Relaxed structures: P4/mmm MnPt(001) on P4/nmm AgLaOS(001)

1 cell of MnPt(001) on 1 of AgLaOS(001), with [1-10] along [100]; the film is strained by +1.4% and +1.4% in the plane and −1.6% along its normal. The learned potential PET-MAD placed the film on the substrate, for up to three pairs of terminations. DFT then relaxed up to 6 Å on each side of the interface, with the rest of the substrate held and the rest of the film rigid, and the same atoms of each slab alone.

The interface (4 Ag, 4 La, 8 Mn, 4 O, 8 Pt and 4 S atoms), relaxed in r2SCAN+rVV10:
32
Lattice="4.0521 0 0 0 4.0521 0 0 0 44.8" pbc="T T F"
Ag 0.002 4.048 6.545
S 4.042 2.021 7.748
La 2.024 4.052 9.397
O 2.026 2.026 10.613
O 4.051 4.051 10.587
La 0 2.026 11.843
S 2.026 0 13.378
Ag 0 0 15.116
Ag 2.026 2.026 15.116
S 0 2.026 16.854
La 2.026 0 18.39
O 0 0.001 19.607
O 2.027 2.026 19.633
La 0.001 2.027 20.854
S 2.027 0 22.428
Ag 2.017 2.026 23.874
Mn 2.015 0 25.639
Mn 4.042 2.026 25.731
Pt 2.015 2.026 27.449
Pt 4.041 0 27.457
Mn 2.015 0 29.278
Mn 4.041 2.026 29.285
Pt 4.041 0 31.074
Pt 2.015 2.026 31.074
Mn 2.015 0 32.87
Mn 4.041 2.026 32.87
Pt 4.041 0 34.666
Pt 2.015 2.026 34.666
Mn 2.015 0 36.462
Mn 4.041 2.026 36.462
Pt 4.041 0 38.259
Pt 2.015 2.026 38.259

The strained slab of P4/mmm MnPt(001) alone (8 Mn and 8 Pt atoms), relaxed in r2SCAN+rVV10:
16
Lattice="4.0521 0 0 0 4.0521 0 0 0 25.6" pbc="T T F"
Mn 4.039 2.023 6.507
Mn 2.013 4.049 6.507
Pt 2.013 2.023 8.267
Pt 4.039 4.05 8.267
Mn 4.039 2.023 10.11
Mn 2.013 4.05 10.11
Pt 2.013 2.023 11.902
Pt 4.039 4.05 11.902
Mn 4.039 2.023 13.698
Mn 2.013 4.05 13.698
Pt 2.013 2.023 15.494
Pt 4.039 4.05 15.494
Mn 4.039 2.023 17.291
Mn 2.013 4.05 17.291
Pt 2.013 2.023 19.087
Pt 4.039 4.05 19.087

The interface (4 Ag, 4 La, 8 Mn, 4 O, 8 Pt and 4 S atoms), relaxed in r2SCAN+rVV10:
32
Lattice="4.0521 0 0 0 4.0521 0 0 0 44.8" pbc="T T F"
Ag 0.002 4.048 6.527
S 4.042 2.021 7.73
La 2.024 4.052 9.38
O 2.026 2.026 10.596
O 4.051 4.051 10.57
La 0 2.026 11.825
S 2.026 0 13.361
Ag 0 0 15.099
Ag 2.026 2.026 15.099
S 0 2.026 16.837
La 2.026 0 18.372
O 0 0 19.592
O 2.026 2.026 19.618
La 0 2.026 20.841
S 2.024 4.051 22.405
Ag 2.022 2.025 23.798
Pt 2.022 4.05 25.711
Pt 4.048 2.024 25.768
Mn 2.022 2.024 27.425
Mn 4.048 4.05 27.403
Pt 4.048 2.024 29.284
Pt 2.021 4.05 29.281
Mn 2.021 2.023 31.058
Mn 4.048 4.05 31.058
Pt 4.048 2.023 32.854
Pt 2.021 4.05 32.854
Mn 2.021 2.023 34.65
Mn 4.048 4.05 34.65
Pt 4.048 2.023 36.446
Pt 2.021 4.05 36.446
Mn 2.021 2.023 38.243
Mn 4.048 4.05 38.243

The strained slab of P4/mmm MnPt(001) alone (8 Mn and 8 Pt atoms), relaxed in r2SCAN+rVV10:
16
Lattice="4.0521 0 0 0 4.0521 0 0 0 25.6" pbc="T T F"
Pt 4.047 2.021 6.611
Pt 2.021 4.047 6.611
Mn 2.021 2.021 8.246
Mn 4.047 4.047 8.246
Pt 4.047 2.021 10.128
Pt 2.021 4.047 10.128
Mn 2.021 2.021 11.902
Mn 4.047 4.047 11.902
Pt 4.047 2.021 13.698
Pt 2.021 4.047 13.698
Mn 2.021 2.021 15.494
Mn 4.047 4.047 15.494
Pt 4.047 2.021 17.291
Pt 2.021 4.047 17.291
Mn 2.021 2.021 19.087
Mn 4.047 4.047 19.087
